Relaxed surfaces of Ca2Ga3 (Cmcm)

Miller indices refer to the conventional cell with roughly a = 4.4 Å, b = 26.2 Å, c = 4.2 Å. A slab's termination, or an adsorbate's site, needn't be the most stable one. Unless it was free, the lattice is the bulk crystal's, which may come from another functional.

A (010) slab (4 Ca and 6 Ga atoms), relaxed in RPBE:
10
Lattice="4.3826 0 0 0 4.329 0 0 0 26.0067" pbc="T T F"
Ca 3.287 0 7.564
Ga 1.096 2.165 8.394
Ga 3.287 2.165 9.841
Ca 1.096 0 11.06
Ga 3.287 2.165 12.368
Ga 1.096 2.165 13.638
Ca 3.287 0 14.947
Ga 1.096 2.165 16.166
Ga 3.287 2.165 17.613
Ca 1.096 0 18.442

A (010) slab (4 Ca and 6 Ga atoms), relaxed in r2SCAN:
10
Lattice="4.2384 0 0 0 4.4083 0 0 0 25.5719" pbc="T T F"
Ca 3.179 0 7.53
Ga 1.06 2.204 8.355
Ga 3.179 2.204 9.719
Ca 1.06 0 10.924
Ga 3.179 2.204 12.169
Ga 1.06 2.204 13.403
Ca 3.179 0 14.648
Ga 1.06 2.204 15.853
Ga 3.179 2.204 17.217
Ca 1.06 0 18.042
